Relaxed crystal structures

Sc2Te3 (C2/m), relaxed in r2SCAN+rVV10:
{"group": "C2/m", "cell": {"a": 7.126, "b": 12.337, "c": 7.16, "beta": 109.52}, "sites": [["Sc", "2a", 0, 0, 0], ["Sc", "4g", 0, 0.3355, 0], ["Sc", "2d", 0, 0.5, 0.5], ["Te", "4i", 0.2483, 0, 0.7453], ["Te", "8j", 0.2509, 0.1664, 0.2504]]}
